Relaxed structures from a DFT study of the I2 stacking fault on (0001) in a random wurtzite Ga0.917In0.083N alloy

They can include metastable forms and reference structures, such as a clean host or a free molecule. Learned potentials proposed many of the starting structures, and made any amorphous part.

The alloy (Ga66In6N72), relaxed in r2SCAN:
144
Lattice="9.6423 -5.567 0 0 11.134 0 -1.6071 -0.9278 15.698" pbc="T T T"
Ga -0.011 0 0.324
Ga 3.182 -0.023 0.326
Ga 6.454 -0.024 0.349
Ga 1.56 2.774 0.331
In 4.788 2.782 0.307
Ga 8.098 2.757 0.306
Ga 0.017 5.561 0.342
Ga 3.211 5.603 0.322
Ga 6.443 5.618 0.333
Ga 4.817 -2.755 0.361
Ga 8.051 -2.773 0.379
Ga 1.624 8.354 0.353
N 8.159 2.701 2.248
N 4.821 -2.756 2.314
N 8.048 -2.758 2.33
N -0.01 0.013 2.288
N 3.193 -0.006 2.288
N 6.429 0.004 2.323
N 1.583 2.775 2.297
N 0.016 5.543 2.304
N 3.233 5.555 2.288
N 6.429 5.706 2.272
N 1.638 8.346 2.328
N 4.686 2.709 2.411
Ga 3.235 -1.837 2.941
Ga 1.599 0.926 2.945
Ga 1.623 6.467 2.921
Ga 0.021 9.29 2.914
Ga 8.044 -4.601 2.959
Ga 6.434 -1.854 2.962
Ga 4.791 0.883 2.984
Ga 8.065 0.897 2.965
Ga 0.005 3.703 2.959
Ga 3.156 3.71 2.987
In 6.446 3.717 2.98
Ga 4.809 6.531 2.953
N -0.125 9.362 4.849
N 8.009 -4.625 4.924
N 6.447 -1.86 4.922
N 3.335 -1.781 4.877
N 1.6 0.92 4.912
N 4.822 0.935 4.939
N -0.001 3.67 4.911
N 3.199 3.69 4.946
N 1.624 6.349 4.856
N 4.812 6.497 4.921
N 8.042 0.93 4.954
N 6.391 3.733 5.09
Ga 0.024 5.508 5.535
Ga 4.845 -2.781 5.563
Ga 8.039 -2.784 5.562
Ga -0.029 0.031 5.561
Ga 3.218 0.021 5.57
Ga 6.406 -0.014 5.559
Ga 1.6 2.766 5.578
Ga 4.795 2.775 5.598
Ga 8.014 2.819 5.58
Ga 3.23 5.532 5.577
Ga 6.415 5.599 5.614
In 1.598 8.348 5.562
N 4.786 -2.807 7.526
N 8.048 -2.783 7.521
N 6.296 -0.076 7.513
N 0 0.022 7.527
N 3.171 -0.015 7.527
N 1.621 2.757 7.539
N 8.049 2.941 7.51
N 0.147 5.478 7.474
N 3.239 5.557 7.543
N 4.812 2.781 7.553
N 6.418 5.608 7.57
N 1.595 8.346 7.686
Ga 6.407 -1.917 8.144
Ga 8.042 -4.629 8.183
Ga 3.216 -1.849 8.21
Ga 1.596 0.923 8.188
Ga 4.752 0.928 8.165
In 8.063 0.93 8.15
Ga 0.025 3.677 8.184
Ga 3.208 3.702 8.185
Ga 6.412 3.743 8.174
Ga 1.644 6.471 8.21
Ga 4.813 6.497 8.206
Ga 0.003 9.33 8.229
N 8.05 -4.657 10.138
N 6.439 -2.01 10.08
N 4.688 0.996 10.107
N 3.191 3.716 10.143
N 6.43 3.691 10.142
N 3.217 -1.838 10.165
N 1.577 0.933 10.151
N -0.004 3.713 10.154
N 1.62 6.499 10.159
N 4.815 6.475 10.181
N 0.01 9.302 10.181
N 8.173 0.999 10.256
Ga 4.812 -2.788 10.78
Ga 8.049 -2.821 10.796
Ga -0.005 0.003 10.805
Ga 3.169 0.016 10.807
In 6.414 -0.019 10.81
Ga 1.598 2.78 10.796
Ga 4.798 2.81 10.788
Ga 8.06 2.823 10.841
Ga 6.454 5.545 10.768
Ga 0.054 5.559 10.843
Ga 3.193 5.555 10.775
Ga 1.611 8.354 10.799
N 4.832 -2.613 12.719
N 3.09 5.515 12.704
N 6.555 5.486 12.711
N 8.036 -2.791 12.769
N 0.002 -0.017 12.753
N 3.207 0.036 12.773
N 1.592 2.766 12.762
N 4.82 2.786 12.763
N 8.054 2.772 12.798
N 0.005 5.549 12.797
N 1.616 8.357 12.773
N 6.456 0.014 12.92
Ga 8.064 -4.652 13.41
Ga 3.206 -1.808 13.413
Ga 1.574 0.917 13.382
Ga 4.831 0.93 13.425
Ga 8.073 0.93 13.444
Ga 0.003 3.7 13.422
Ga 3.192 3.71 13.374
Ga 6.446 3.68 13.415
Ga 1.585 6.503 13.423
In 4.827 6.509 13.39
Ga 0.005 9.277 13.422
Ga 6.455 -1.839 13.458
N 1.456 0.85 15.317
N 3.223 3.863 15.32
N 8.003 -4.646 15.377
N 6.452 -1.874 15.415
N 3.215 -1.835 15.387
N 4.935 0.864 15.364
N 0.011 3.703 15.389
N 6.419 3.704 15.387
N -1.547 6.48 15.398
N 1.616 6.527 15.39
N -0.021 9.26 15.388
N 4.83 -4.587 15.507

The alloy (Ga66In6N72), relaxed in r2SCAN:
144
Lattice="9.6423 -5.567 0 0 11.134 0 0 1.8557 15.6961" pbc="T T T"
Ga 8.072 -2.714 0.348
Ga 3.225 -0.001 0.341
Ga 6.436 0.015 0.335
Ga 1.596 2.786 0.332
Ga 4.778 2.757 0.341
In 6.405 5.528 0.317
Ga 0.006 5.579 0.345
Ga 3.168 5.56 0.326
Ga 1.627 8.351 0.346
Ga 0.063 11.107 0.291
Ga 8.064 2.757 0.352
Ga 4.809 8.396 0.363
N 0.12 11.053 2.236
N 8.051 -2.625 2.284
N 3.241 -0.007 2.319
N 6.435 0.02 2.294
N 1.598 2.798 2.292
N 4.796 2.776 2.298
N 8.035 2.79 2.325
N 0.006 5.594 2.305
N 3.189 5.56 2.294
N 1.622 8.333 2.307
N 4.83 8.346 2.32
N 6.293 5.485 2.422
Ga 1.626 0.94 2.911
Ga 4.845 0.939 2.93
Ga 3.205 3.712 2.95
Ga 1.607 6.489 2.947
Ga 3.223 9.256 2.936
Ga 6.418 -1.818 2.958
Ga 8.041 0.929 2.955
Ga 6.397 3.662 2.993
Ga 0.018 3.76 2.966
Ga 4.763 6.492 2.99
In 8.051 6.51 2.972
Ga 0.026 9.252 2.964
N 1.482 1.012 4.846
N 6.42 -1.851 4.925
N 9.62 -1.836 4.928
N 8.055 0.924 4.916
N 4.944 1 4.87
N 3.207 3.705 4.915
N 6.429 3.718 4.944
N 1.604 6.455 4.903
N 4.805 6.475 4.949
N 3.228 9.138 4.867
N 0.006 9.283 4.953
N 7.999 6.52 5.085
Ga 1.628 8.292 5.535
Ga 8.024 -2.749 5.615
In 3.206 0.002 5.565
Ga 6.453 0.003 5.564
Ga 1.578 2.816 5.561
Ga 4.825 2.803 5.567
Ga 8.013 2.77 5.557
Ga 0.004 5.57 5.564
Ga 3.205 5.552 5.578
Ga 6.404 5.56 5.597
Ga 9.621 5.605 5.579
Ga 4.837 8.317 5.578
N 6.394 -0.024 7.529
N 7.901 2.707 7.51
N 1.607 2.804 7.525
N 4.778 2.767 7.523
N 3.225 5.54 7.539
N 0.011 5.568 7.522
N 1.753 8.261 7.473
N 4.846 8.339 7.545
N 0.015 11.292 7.511
N 8.026 -2.742 7.573
N 6.419 5.565 7.553
N 3.203 -0.006 7.689
Ga 8.014 0.87 8.146
In 0.025 9.278 8.148
Ga 6.419 -1.855 8.209
Ga 4.823 0.936 8.21
Ga 1.612 0.981 8.23
Ga 0.009 3.721 8.184
Ga 3.203 3.704 8.183
Ga 6.359 3.711 8.162
Ga 1.63 6.462 8.183
Ga 4.814 6.485 8.185
Ga 8.019 6.526 8.174
Ga 3.252 9.251 8.212
N 8.045 0.784 10.082
N 0.021 3.692 10.142
N 3.186 3.712 10.144
N 6.292 3.78 10.104
N 4.794 6.495 10.143
N 8.04 6.473 10.143
N 6.42 -1.879 10.188
N 4.825 0.949 10.163
N 1.625 0.956 10.182
N 1.597 6.498 10.15
N 3.229 9.275 10.164
N 0.134 9.344 10.252
Ga 8.066 -2.806 10.766
Ga 3.225 -0.001 10.795
Ga 6.418 0 10.772
Ga 1.612 2.79 10.817
Ga 4.776 2.802 10.811
In 8.013 2.774 10.825
Ga 0.01 5.531 10.793
Ga 3.194 5.555 10.784
Ga 6.403 5.592 10.787
Ga 1.656 8.341 10.846
Ga 4.799 8.327 10.787
Ga 0.036 11.169 10.828
N 8.171 -2.866 12.711
N 6.439 0.179 12.706
N 3.165 5.533 12.738
N 4.698 8.269 12.727
N 3.242 -0.009 12.764
N 9.628 -0.006 12.764
N 1.631 2.772 12.777
N 4.813 2.824 12.777
N 6.425 5.577 12.762
N 1.6 8.333 12.802
N 0.05 11.117 12.776
N 8.04 2.827 12.94
In 6.438 -1.834 13.365
Ga 1.641 0.92 13.408
Ga 4.816 0.976 13.409
Ga 8.054 0.963 13.445
Ga 0.036 3.7 13.411
Ga 3.203 3.711 13.423
Ga 4.76 6.443 13.369
Ga 8.084 6.447 13.38
Ga 1.592 6.481 13.415
Ga 3.193 9.272 13.426
Ga 6.411 3.74 13.461
Ga 0.029 9.291 13.457
N 4.667 6.408 15.308
N 8.164 6.416 15.327
N 9.638 -1.861 15.383
N 1.662 0.909 15.366
N 4.828 0.958 15.381
N 8.049 0.967 15.391
N 3.186 3.693 15.389
N 6.417 3.737 15.42
N 1.575 6.486 15.379
N 0.035 9.278 15.417
N 3.232 9.279 15.394
N 6.443 -1.707 15.48

The alloy (Ga66In6N72), relaxed in r2SCAN:
144
Lattice="9.6423 -5.567 0 0 11.134 0 1.6071 -0.9278 15.696" pbc="T T T"
Ga 9.658 -5.501 0.291
Ga 3.206 0.006 0.33
Ga 6.395 -0.029 0.333
Ga 1.604 2.793 0.333
Ga 4.766 2.777 0.346
In 8.016 2.768 0.293
Ga 3.225 5.562 0.328
Ga 1.681 8.334 0.311
Ga 4.82 -2.775 0.379
Ga 8.061 -2.769 0.378
Ga 9.677 -0.022 0.354
Ga 6.424 5.578 0.363
N 9.642 -5.412 2.238
N 4.839 -2.785 2.35
N 8.055 -2.76 2.327
N 3.204 0.015 2.291
N 6.406 -0.01 2.294
N 9.647 0.008 2.327
N 1.608 2.812 2.295
N 4.791 2.775 2.307
N 3.225 5.546 2.294
N 6.445 5.539 2.318
N 1.732 8.277 2.252
N 7.902 2.707 2.402
Ga 3.231 -1.837 2.929
Ga 6.454 -1.843 2.94
Ga 1.613 0.973 2.946
Ga 3.208 3.704 2.947
Ga 4.832 6.464 2.928
Ga 8.024 -4.607 2.956
Ga 9.655 -1.848 2.967
Ga 4.813 0.924 2.95
Ga 8.007 0.883 2.983
Ga 6.371 3.697 2.997
In 9.656 3.732 2.965
Ga 1.637 6.471 2.965
N 9.666 -1.857 4.924
N 3.088 -1.77 4.86
N 6.552 -1.784 4.877
N 1.58 0.945 4.914
N 4.815 0.918 4.915
N 8.038 0.935 4.939
N 3.21 3.67 4.903
N 4.837 6.347 4.861
N 8.029 6.495 4.922
N 6.415 3.685 4.952
N 1.616 6.499 4.955
N 9.606 3.736 5.079
Ga 3.236 5.507 5.537
Ga 9.632 -5.534 5.614
Ga 8.063 -2.782 5.562
Ga 3.183 0.034 5.56
Ga 6.434 0.019 5.57
Ga 9.622 -0.012 5.56
Ga 1.611 2.783 5.564
Ga 4.812 2.765 5.575
Ga 8.013 2.774 5.598
Ga 6.445 5.529 5.575
In 4.814 8.347 5.563
Ga 1.584 8.387 5.581
N 8.002 -2.808 7.525
N 9.509 -0.076 7.513
N 3.213 0.023 7.525
N 6.385 -0.016 7.527
N 1.619 2.785 7.522
N 4.834 2.757 7.535
N 3.36 5.478 7.477
N 6.454 5.555 7.541
N 1.62 8.508 7.512
N 9.634 -5.525 7.571
N 8.028 2.781 7.553
N 4.808 8.344 7.688
Ga 9.62 -1.914 8.147
Ga 6.431 -1.852 8.208
Ga 3.217 -1.802 8.229
Ga 1.616 0.939 8.183
Ga 4.808 0.924 8.183
Ga 7.967 0.927 8.166
Ga 3.24 3.676 8.182
Ga 6.422 3.701 8.182
Ga 9.626 3.743 8.176
In 1.632 6.496 8.154
Ga 4.862 6.468 8.211
Ga 8.025 6.497 8.204
N 9.649 -2.003 10.085
N 1.63 0.916 10.138
N 4.789 0.936 10.144
N 7.898 0.994 10.108
N 3.213 3.711 10.15
N 6.404 3.713 10.14
N 9.644 3.695 10.144
N 3.226 -1.827 10.183
N 6.432 -1.845 10.162
N 4.843 6.492 10.162
N 8.025 6.474 10.178
N 1.741 6.564 10.262
Ga 9.669 -5.576 10.755
Ga 4.825 -2.785 10.794
Ga 8.025 -2.792 10.785
Ga 3.217 0.009 10.815
Ga 6.373 0.009 10.794
In 9.619 -0.015 10.828
Ga 1.62 2.755 10.791
Ga 4.815 2.778 10.799
Ga 8.009 2.81 10.787
Ga 6.414 5.543 10.788
Ga 3.272 5.555 10.832
Ga 1.633 8.393 10.837
N 9.777 -5.617 12.688
N 8.043 -2.624 12.728
N 6.394 0.014 12.748
N 6.321 5.485 12.726
N 3.233 -0.003 12.774
N 1.604 2.799 12.761
N 4.807 2.764 12.766
N 8.036 2.786 12.761
N 3.227 5.545 12.779
N 1.629 8.344 12.796
N 4.825 8.341 12.766
N 9.643 0.033 12.949
In 8.048 -4.635 13.418
Ga 3.226 -1.854 13.418
Ga 6.408 -1.824 13.408
Ga 1.645 0.941 13.394
Ga 4.81 0.929 13.419
Ga 7.981 0.928 13.414
Ga 3.219 3.705 13.418
Ga 6.409 3.677 13.415
Ga 9.664 3.713 13.376
Ga 1.655 6.492 13.422
Ga 4.812 6.484 13.411
Ga 9.661 -1.83 13.464
N 7.87 0.852 15.343
N 9.645 3.859 15.321
N 6.404 -1.875 15.381
N 9.649 -1.852 15.423
N 4.788 0.924 15.382
N 1.613 0.977 15.352
N 3.235 3.701 15.383
N 6.438 3.702 15.386
N 1.754 6.428 15.363
N 4.877 6.48 15.37
N 3.214 9.277 15.386
N 8.044 -4.616 15.545

The alloy (Ga66In6N72), relaxed in r2SCAN:
144
Lattice="9.6423 -5.567 0 0 11.134 0 0 -1.8557 15.6966" pbc="T T T"
Ga 3.229 -1.848 0.323
Ga 1.625 0.929 0.324
Ga 4.806 0.894 0.342
Ga 8.055 0.868 0.302
Ga 0.003 3.698 0.346
Ga 3.165 3.711 0.317
In 6.403 3.741 0.297
Ga 1.601 6.495 0.337
Ga 0.067 9.31 0.287
Ga 8.076 -4.618 0.369
Ga 6.434 -1.852 0.36
Ga 4.774 6.522 0.36
N 0.117 9.367 2.223
N 8.039 -4.645 2.33
N 6.441 -1.857 2.308
N 3.243 -1.847 2.29
N 8.046 0.783 2.255
N 1.626 0.93 2.29
N 4.82 0.925 2.308
N 0.01 3.685 2.312
N 3.184 3.694 2.274
N 1.605 6.491 2.308
N 4.791 6.514 2.321
N 6.284 3.796 2.409
Ga 4.842 -2.764 2.929
Ga 3.216 -0.004 2.949
Ga 6.419 -0.02 2.949
Ga 1.607 2.763 2.939
Ga 3.21 5.536 2.919
Ga 1.631 8.37 2.901
Ga 8.039 -2.785 2.956
Ga 0.023 0.028 2.952
Ga 4.76 2.774 2.98
In 8.05 2.784 2.961
Ga 0.019 5.529 2.962
Ga 6.397 5.621 2.994
N 1.487 8.431 4.84
N 9.619 -5.554 4.918
N 8.053 -2.78 4.917
N 4.941 -2.707 4.87
N 3.206 -0.009 4.913
N 6.434 0.028 4.912
N 1.605 2.738 4.897
N 4.805 2.75 4.942
N 3.228 5.418 4.854
N 0.007 5.57 4.953
N 6.418 5.587 4.952
N 8.001 2.806 5.078
Ga 1.628 4.575 5.532
Ga 6.452 -3.696 5.575
Ga 1.58 -0.9 5.559
Ga 4.832 -0.899 5.557
Ga 8.011 -0.933 5.552
Ga 3.205 1.835 5.578
Ga 0.002 1.855 5.558
Ga 6.406 1.854 5.603
Ga 9.623 1.893 5.576
Ga 4.836 4.598 5.575
Ga 8.023 4.672 5.613
In 3.209 7.418 5.56
N 6.394 -3.731 7.533
N 7.898 -1.001 7.507
N 1.609 -0.907 7.522
N 4.783 -0.94 7.518
N 3.227 1.83 7.538
N 0.011 1.857 7.517
N 1.752 4.549 7.47
N 4.844 4.624 7.542
N 0.015 7.582 7.508
N 6.421 1.855 7.555
N 8.028 4.678 7.571
N 3.203 7.417 7.684
Ga 8.014 -2.841 8.145
In 0.025 5.568 8.144
Ga 4.823 -2.774 8.206
Ga 0.01 0.009 8.179
Ga 3.205 -0.006 8.179
Ga 6.36 0.003 8.167
Ga 1.63 2.75 8.18
Ga 4.815 2.773 8.188
Ga 8.02 2.815 8.178
Ga 3.251 5.54 8.207
Ga 6.418 5.568 8.199
Ga 1.612 8.403 8.227
N 8.045 -2.935 10.081
N 0.024 -0.017 10.133
N 3.188 0.006 10.14
N 6.294 0.072 10.111
N 1.601 2.788 10.148
N 4.798 2.786 10.148
N 8.037 2.764 10.149
N 4.826 -2.767 10.159
N 6.42 5.544 10.173
N 0.134 5.638 10.249
N 3.226 5.567 10.156
N 1.623 8.381 10.18
Ga 6.418 -3.723 10.775
Ga 1.613 -0.917 10.811
Ga 4.774 -0.914 10.8
In 8.018 -0.945 10.815
Ga 0.014 1.818 10.789
Ga 3.199 1.849 10.788
Ga 6.403 1.884 10.803
Ga 1.656 4.631 10.841
Ga 4.8 4.625 10.777
Ga 8.064 4.627 10.758
Ga 3.222 7.422 10.79
Ga 0.032 7.463 10.831
N 6.436 -3.564 12.713
N 3.177 1.833 12.748
N 4.693 4.582 12.708
N 8.174 4.58 12.696
N 9.64 -3.72 12.757
N 1.637 -0.927 12.768
N 4.809 -0.905 12.758
N 6.425 1.865 12.793
N 1.596 4.624 12.797
N 0.039 7.414 12.785
N 3.232 7.418 12.758
N 8.049 -0.914 12.929
Ga 4.817 -2.75 13.406
Ga 8.055 -2.782 13.441
Ga 0.045 -0.007 13.414
Ga 3.216 0.004 13.416
Ga 6.412 -0.013 13.432
Ga 1.593 2.776 13.42
Ga 4.756 2.776 13.377
Ga 8.087 2.777 13.385
Ga 0.022 5.577 13.449
Ga 3.182 5.568 13.421
In 6.435 5.561 13.408
Ga 1.64 8.36 13.403
N 4.661 2.874 15.315
N 8.165 2.865 15.329
N 1.662 -2.762 15.355
N 4.832 -2.803 15.375
N 8.046 -2.84 15.386
N 6.422 -0.139 15.369
N 0.024 0.008 15.383
N 3.226 0.003 15.379
N 1.571 2.789 15.383
N 0.005 5.58 15.41
N 3.191 5.59 15.386
N 6.428 5.553 15.533

The alloy (Ga66In6N72), relaxed in r2SCAN:
144
Lattice="9.6423 -5.567 0 0 11.134 0 1.6071 0.9278 15.6978" pbc="T T T"
Ga 8.044 -4.597 0.337
Ga 9.64 -1.864 0.344
Ga 1.631 0.95 0.281
Ga 4.808 0.902 0.329
Ga 8.058 0.895 0.314
Ga 3.178 3.714 0.326
In 6.427 3.726 0.336
Ga 1.606 6.488 0.338
Ga 4.774 6.513 0.347
Ga 0.05 9.262 0.311
Ga 3.214 9.28 0.331
Ga 6.416 -1.842 0.364
N 1.719 1.014 2.216
N 9.637 -1.862 2.309
N 6.407 -1.824 2.32
N 4.845 0.938 2.296
N 8.055 0.917 2.278
N 9.657 3.569 2.26
N 3.23 3.712 2.292
N 1.62 6.468 2.307
N 4.79 6.476 2.298
N 7.908 6.571 2.278
N 3.214 9.279 2.305
N 6.435 3.714 2.462
Ga 3.231 0.022 2.903
Ga 6.454 0.026 2.924
Ga 9.649 -0.007 2.944
Ga 1.622 2.81 2.942
Ga 3.213 5.545 2.946
In 9.646 5.574 2.947
Ga 4.821 8.329 2.919
Ga 8.006 -2.747 2.959
Ga 8.045 2.745 2.974
Ga 4.811 2.775 2.982
Ga 6.388 5.586 2.992
Ga 1.631 8.311 2.961
N 3.089 0.081 4.841
N 8.026 -2.776 4.925
N 9.663 -0.002 4.909
N 6.551 0.08 4.866
N 1.58 2.794 4.912
N 4.805 2.769 4.939
N 8.054 2.799 4.933
N 3.214 5.52 4.902
N 4.837 8.209 4.855
N 6.425 5.552 4.95
N 1.617 8.349 4.952
N 9.605 5.589 5.065
Ga 3.239 7.359 5.531
Ga 9.628 -3.681 5.607
In 4.815 -0.926 5.558
Ga 8.061 -0.92 5.56
Ga 9.627 1.84 5.561
Ga 3.178 1.882 5.568
Ga 6.442 1.882 5.565
Ga 1.61 4.634 5.557
Ga 4.82 4.623 5.577
Ga 8.017 4.634 5.604
Ga 6.445 7.393 5.581
Ga 1.584 10.241 5.57
N 8.002 -0.951 7.522
N 6.392 1.843 7.523
N 9.511 1.779 7.513
N 3.213 1.876 7.529
N 1.619 4.638 7.516
N 4.838 4.616 7.538
N 3.362 7.334 7.47
N 6.453 7.413 7.546
N 1.621 10.366 7.504
N 9.634 -3.672 7.567
N 8.03 4.639 7.555
N 4.81 -0.931 7.683
Ga 9.622 -0.062 8.142
In 1.636 8.354 8.145
Ga 8.027 -2.781 8.202
Ga 6.432 0.007 8.204
Ga 3.218 0.053 8.228
Ga 1.615 2.793 8.183
Ga 4.812 2.778 8.179
Ga 7.97 2.786 8.167
Ga 3.239 5.533 8.178
Ga 6.425 5.559 8.187
Ga 9.628 5.599 8.178
Ga 4.858 8.327 8.208
N 9.651 -0.154 10.078
N 1.629 2.767 10.138
N 4.793 2.789 10.142
N 7.902 2.856 10.11
N 9.645 5.548 10.147
N 3.207 5.57 10.146
N 6.406 5.569 10.145
N 8.027 -2.806 10.177
N 3.228 0.03 10.181
N 6.432 0.014 10.158
N 4.833 8.351 10.157
N 1.742 8.422 10.25
Ga 9.67 -3.726 10.761
Ga 4.827 -0.927 10.793
Ga 8.024 -0.936 10.776
In 9.625 1.836 10.811
Ga 3.219 1.865 10.815
Ga 6.382 1.868 10.796
Ga 1.62 4.604 10.791
Ga 4.807 4.634 10.786
Ga 8.012 4.667 10.802
Ga 3.264 7.413 10.839
Ga 6.405 7.406 10.777
Ga 1.638 10.246 10.833
N 9.777 -3.774 12.699
N 8.041 -0.77 12.714
N 4.787 4.621 12.744
N 6.294 7.359 12.708
N 4.832 -0.931 12.764
N 3.242 1.854 12.776
N 6.418 1.878 12.753
N 1.6 4.636 12.761
N 8.036 4.649 12.79
N 3.205 7.404 12.792
N 1.643 10.195 12.786
N 9.655 1.87 12.923
In 8.033 -2.783 13.389
Ga 3.236 0.003 13.417
Ga 6.417 0.036 13.408
Ga 1.646 2.781 13.407
Ga 4.829 2.793 13.404
Ga 8.021 2.773 13.428
Ga 3.203 5.557 13.422
Ga 6.372 5.553 13.383
Ga 9.694 5.557 13.397
Ga 4.787 8.349 13.421
Ga 1.63 8.354 13.439
Ga 9.658 0.01 13.454
N 6.294 5.641 15.325
N 9.778 5.647 15.345
N 3.244 0.012 15.381
N 6.419 -0.015 15.379
N 9.644 -0.039 15.407
N 8.031 2.647 15.36
N 1.618 2.799 15.374
N 4.845 2.799 15.358
N 3.186 5.564 15.388
N 1.62 8.341 15.389
N 4.796 8.369 15.385
N 8.01 -2.777 15.506

The alloy (Ga66In6N72), relaxed in r2SCAN:
144
Lattice="9.6423 -5.567 0 0 11.134 0 -1.6071 0.9278 15.696" pbc="T T T"
Ga 8.096 -4.592 0.319
Ga 3.212 -1.849 0.324
Ga 1.625 0.937 0.32
Ga 4.81 0.891 0.329
Ga 8.05 0.893 0.334
Ga 0.009 3.705 0.338
Ga 3.175 3.716 0.333
In 6.43 3.706 0.307
Ga 1.597 6.491 0.32
Ga 4.749 6.536 0.334
Ga 0.041 9.292 0.337
Ga 6.421 -1.85 0.375
N 8.16 -4.551 2.247
N 3.195 -1.835 2.291
N 6.418 -1.846 2.332
N 1.636 0.936 2.287
N 4.832 0.915 2.285
N 8.048 0.908 2.309
N 0.019 3.713 2.3
N 3.216 3.706 2.302
N 1.583 6.476 2.275
N 4.666 6.572 2.273
N 0.002 9.282 2.31
N 6.438 3.574 2.421
Ga 0.028 0.021 2.914
Ga 3.235 0.012 2.918
Ga 1.61 2.778 2.949
Ga 0.003 5.551 2.937
Ga 1.612 8.322 2.907
Ga 4.787 -2.746 2.958
Ga 8.052 -2.745 2.953
Ga 6.433 0.007 2.954
Ga 4.795 2.745 2.977
Ga 8.072 2.742 3
Ga 3.164 5.559 2.954
In 6.42 5.612 2.971
N 1.628 8.199 4.845
N 4.813 -2.78 4.924
N 8.011 -2.767 4.919
N 6.448 0.004 4.916
N -0.117 0.079 4.85
N 3.333 0.068 4.861
N 1.602 2.77 4.913
N 4.814 2.795 4.935
N 0.004 5.521 4.896
N 3.211 5.533 4.92
N 8.056 2.778 4.983
N 6.389 5.598 5.086
Ga 0.034 7.354 5.54
Ga 6.416 -3.674 5.619
Ga 4.846 -0.923 5.559
Ga 8.041 -0.925 5.558
Ga 6.404 1.847 5.561
Ga -0.029 1.885 5.56
Ga 3.219 1.871 5.567
Ga 1.607 4.617 5.568
Ga 4.8 4.63 5.604
Ga 8.013 4.678 5.576
Ga 3.234 7.378 5.566
In 1.603 10.195 5.562
N 4.786 -0.952 7.521
N 8.048 -0.925 7.517
N 3.173 1.838 7.525
N 6.291 1.781 7.514
N 0.001 1.878 7.523
N 1.624 4.613 7.531
N 8.048 4.802 7.509
N 0.152 7.331 7.476
N 3.24 7.407 7.536
N 6.42 -3.668 7.575
N 4.813 4.637 7.556
N 1.595 10.199 7.685
Ga 6.405 -0.061 8.141
In 8.063 2.786 8.138
Ga 8.046 -2.772 8.182
Ga 3.217 0.005 8.207
Ga 0.004 0.054 8.225
Ga 1.597 2.778 8.179
Ga 4.751 2.785 8.169
Ga 0.028 5.531 8.179
Ga 3.209 5.557 8.187
Ga 6.412 5.6 8.179
Ga 1.648 8.323 8.21
Ga 4.81 8.352 8.201
N 8.059 -2.8 10.137
N 6.435 -0.154 10.077
N 1.58 2.79 10.14
N 4.687 2.855 10.113
N 6.429 5.549 10.149
N -0.005 5.569 10.147
N 3.191 5.569 10.146
N 0.015 0.03 10.177
N 3.22 0.014 10.16
N 8.17 2.855 10.244
N 4.811 8.328 10.176
N 1.621 8.35 10.16
Ga 6.456 -3.724 10.76
Ga 8.048 -0.962 10.788
Ga 1.612 -0.926 10.79
Ga 4.811 -0.938 10.778
In 6.413 1.837 10.809
Ga 0.008 1.864 10.811
Ga 3.165 1.868 10.798
Ga 1.594 4.632 10.79
Ga 4.796 4.667 10.803
Ga 8.067 4.679 10.829
Ga 0.047 7.414 10.837
Ga 3.193 7.406 10.78
N 6.566 -3.77 12.699
N 4.829 -0.775 12.718
N 1.575 4.618 12.75
N 3.083 7.361 12.713
N 1.617 -0.926 12.759
N 8.028 -0.927 12.755
N 0.034 1.853 12.769
N 3.199 1.877 12.756
N 4.82 4.648 12.793
N 8.072 4.63 12.782
N -0.017 7.407 12.791
N 6.444 1.869 12.921
In 4.824 -2.785 13.403
Ga 8.087 -2.782 13.396
Ga 0.02 0.007 13.417
Ga 3.205 0.032 13.407
Ga 1.61 2.789 13.418
Ga 4.807 2.765 13.42
Ga 8.053 2.796 13.449
Ga -0.011 5.559 13.415
Ga 3.157 5.555 13.388
Ga 6.482 5.559 13.389
Ga 1.567 8.355 13.406
Ga 6.445 0.011 13.457
N 4.816 2.627 15.347
N 3.079 5.647 15.336
N 6.561 5.651 15.335
N 0.026 0.016 15.381
N 3.212 -0.026 15.376
N 6.434 -0.04 15.414
N -1.564 2.81 15.352
N 1.622 2.791 15.381
N 8.034 2.796 15.41
N -0.023 5.569 15.376
N 1.566 8.381 15.36
N 4.813 8.342 15.531
